Relaxed surfaces of Cs6PtGa4S10 (P-1)

Miller indices refer to the conventional cell with roughly a = 7.3 Å, b = 9.0 Å, c = 10.6 Å, alpha = 78.5°, beta = 82.6°, gamma = 79.2°. A slab's termination, or an adsorbate's site, needn't be the most stable one. Unless it was free, the lattice is the bulk crystal's, which may come from another functional.

A (01-1) slab (12 Cs, 8 Ga, 2 Pt and 20 S atoms), relaxed in r2SCAN:
42
Lattice="7.3073 0 0 -3.0817 14.9026 0 0 0 26.7996" pbc="T T F"
Cs 2.826 7.599 8.42
Cs 0.333 3.051 8.595
Cs 2.831 12.201 8.66
S -1.114 13.43 8.763
S 3.859 4.275 8.901
S 0.333 9.829 9.32
S 5.196 0.649 9.364
S -0.363 6.517 9.578
Ga -0.632 11.672 10.179
Ga 0.2 14.592 10.192
Ga 4.242 2.514 10.286
Pt -1.328 8.528 10.394
Ga 5.191 5.405 10.453
S 2.347 1.563 11.14
S 4.977 10.552 11.153
S 4.317 7.214 11.47
S 0.67 12.92 11.687
S 5.591 3.554 11.81
Cs 1.548 4.912 12.159
Cs 4.227 14.115 12.184
Cs 1.951 9.533 12.552
Cs 4.305 1.051 14.247
Cs 4.709 5.672 14.641
Cs -1.052 11.371 14.616
S 0.666 7.03 14.989
S 2.505 12.567 15.113
S 1.939 3.37 15.329
S 1.28 0.032 15.646
S 3.91 9.021 15.66
Ga 1.066 5.179 16.347
Pt 0.277 2.056 16.406
Ga 2.015 8.07 16.513
Ga 2.975 10.895 16.607
Ga 3.807 13.815 16.621
S -0.688 4.068 17.222
S 1.061 9.935 17.436
S 5.924 0.756 17.48
S 2.398 6.309 17.898
S 4.289 12.057 18.036
Cs 0.344 13.286 18.14
Cs -1.384 7.534 18.205
Cs 3.431 2.985 18.38

A (110) slab (12 Cs, 8 Ga, 2 Pt and 20 S atoms), relaxed in r2SCAN with the first 14 atoms held:
42
Lattice="10.498 0 0 0.8525 10.5409 0 0 0 27.3373" pbc="T T F"
S 6.843 3.503 11.439
S 0.776 7.672 11.503
S 4.518 7.995 12.061
S 10.699 3.95 12.29
Cs 8.001 6.934 12.426
Cs 0.989 0.412 12.513
Cs 3.81 4.057 13.1
Cs 6.339 10.294 14.238
Cs 8.307 3.399 14.824
Cs 2.147 7.417 14.912
S 9.947 10.401 15.047
S 5.631 6.357 15.276
S 9.373 6.679 15.834
S 2.453 0.308 15.898
Cs 10.196 8.841 8.462
Cs 1.726 2.234 8.928
Cs 6.055 6.07 9.032
S 3.349 9.152 8.994
S 9.525 5.124 9.219
S 2.781 5.42 9.792
S 7.239 9.545 9.93
S 8.929 1.298 10.076
Ga 5.069 9.653 10.482
Ga 2.866 7.578 10.564
Pt 6.624 1.256 10.669
Ga 8.976 3.438 10.738
Ga 0.688 5.522 10.714
S 4.306 1.244 11.186
S 4.99 2.566 16.151
Ga 0.32 0.372 16.599
Ga 9.46 8.83 16.623
Pt 2.672 2.555 16.668
Ga 7.283 6.774 16.773
Ga 5.079 4.699 16.856
S 0.367 2.512 17.261
S 2.909 4.807 17.407
S 7.367 8.932 17.545
S 11.122 9.228 18.118
S 6.799 5.2 18.343
Cs 4.094 8.282 18.305
Cs 7.57 1.577 18.409
Cs 10.45 5.51 18.875

A (101) slab (12 Cs, 8 Ga, 2 Pt and 20 S atoms), relaxed in r2SCAN:
42
Lattice="9.0399 0 0 0.7257 12.024 0 0 0 27.5357" pbc="T T F"
Cs 6.68 8.277 8.405
Cs 3.107 4.029 8.533
S 6.355 2.194 8.837
S 1.016 7.001 8.97
S 3.38 9.389 8.987
Cs 0.751 11.631 9.431
S 3.123 0.985 10.58
Ga 5.398 1.063 10.57
Ga 7.189 3.446 10.552
S 6.631 5.661 10.584
Ga 8.974 5.891 10.595
Pt 2.071 8.307 10.639
Ga 4.245 10.698 10.586
S 0.41 3.614 10.763
S 6.571 10.85 10.763
S 6.287 2.277 12.313
S 0.733 7.188 12.255
S 3.112 9.708 12.273
Cs 3.495 4.801 12.383
Cs 6.474 8.303 13.224
Cs 0.49 0.875 13.329
Cs 4.369 0.088 14.206
Cs 8.15 4.685 14.312
Cs 2.09 8.187 15.153
S 8.337 10.71 15.223
S 2.472 3.28 15.262
S 4.852 5.799 15.28
S 8.053 2.137 16.772
S 5.174 9.374 16.773
Ga 1.339 2.29 16.95
Pt 3.513 4.68 16.896
Ga 5.65 7.096 16.941
S 7.994 7.326 16.952
Ga 7.435 9.541 16.984
Ga 9.227 11.925 16.966
S 2.462 12.002 16.956
Cs 4.833 1.357 18.104
S 2.205 3.598 18.549
S 4.568 5.986 18.566
S 8.269 10.793 18.699
Cs 2.477 8.959 19.003
Cs 7.945 4.71 19.13

A (12-1) slab (18 Cs, 12 Ga, 3 Pt and 30 S atoms), relaxed in r2SCAN with the first 25 atoms held:
63
Lattice="13.6148 0 0 -6.6038 14.0119 0 0 0 27.0743" pbc="T T F"
S 2.636 8.693 11.656
S 7.185 13.132 11.698
S 6.799 0.069 11.868
S 11.347 4.509 11.91
S -3.555 11.039 13.248
Cs 5.19 6.692 13.333
Ga 7.923 11.707 13.394
Ga 13.234 0.437 13.468
S 11.037 1.089 13.53
S 0.596 2.501 13.544
Cs 7.982 2.98 13.475
Cs 1.098 5.944 13.519
S -2.058 7.976 13.507
Pt 9.322 8.801 13.537
Cs 3.652 0.61 13.599
Ga 12.015 3.153 13.606
S 7.088 9.625 13.567
Cs 3.932 11.658 13.555
Ga 10.721 5.895 13.68
Cs -0.16 10.91 13.741
S 8.585 6.563 13.827
S 4.835 3.521 15.206
S 7.297 13.093 15.164
S 11.46 4.47 15.376
S 2.394 8.909 15.418
S 2.48 8.68 8.217
S 6.644 0.149 8.436
S 5.39 6.631 9.831
Ga 3.245 7.293 9.855
Ga 1.961 10.048 9.926
Cs 9.681 1.541 10.006
Cs 0.677 2.463 10.047
S 2.939 12.124 10.046
Cs -2.987 12.702 9.955
Cs -0.43 7.305 10.071
Cs 5.696 10.05 10.071
S -0.242 10.688 10.088
Ga 0.728 12.764 10.064
Ga 6.039 1.519 10.162
S 6.885 3.608 10.199
Pt 4.652 4.413 10.224
S 2.42 5.234 10.241
S 3.911 2.167 10.444
Cs 8.646 6.455 10.399
S 7.723 1.423 16.631
Cs -3.616 11.146 16.676
S 2.609 12.368 16.834
Ga 5.595 2.071 16.912
Pt 0.378 13.189 16.851
S -1.855 13.994 16.875
Cs 10.956 1.127 17.027
Ga 4.302 4.838 17.01
S 2.09 5.478 17.029
S 5.272 6.914 16.986
Cs -0.666 7.552 17.004
Cs 5.46 10.296 17.003
Cs 1.953 2.049 17.068
Cs 8.017 4.899 17.119
Ga 3.069 7.554 17.148
Ga 1.785 10.309 17.22
S -0.361 10.971 17.243
S 4.989 3.441 18.639
S 2.55 8.922 18.858
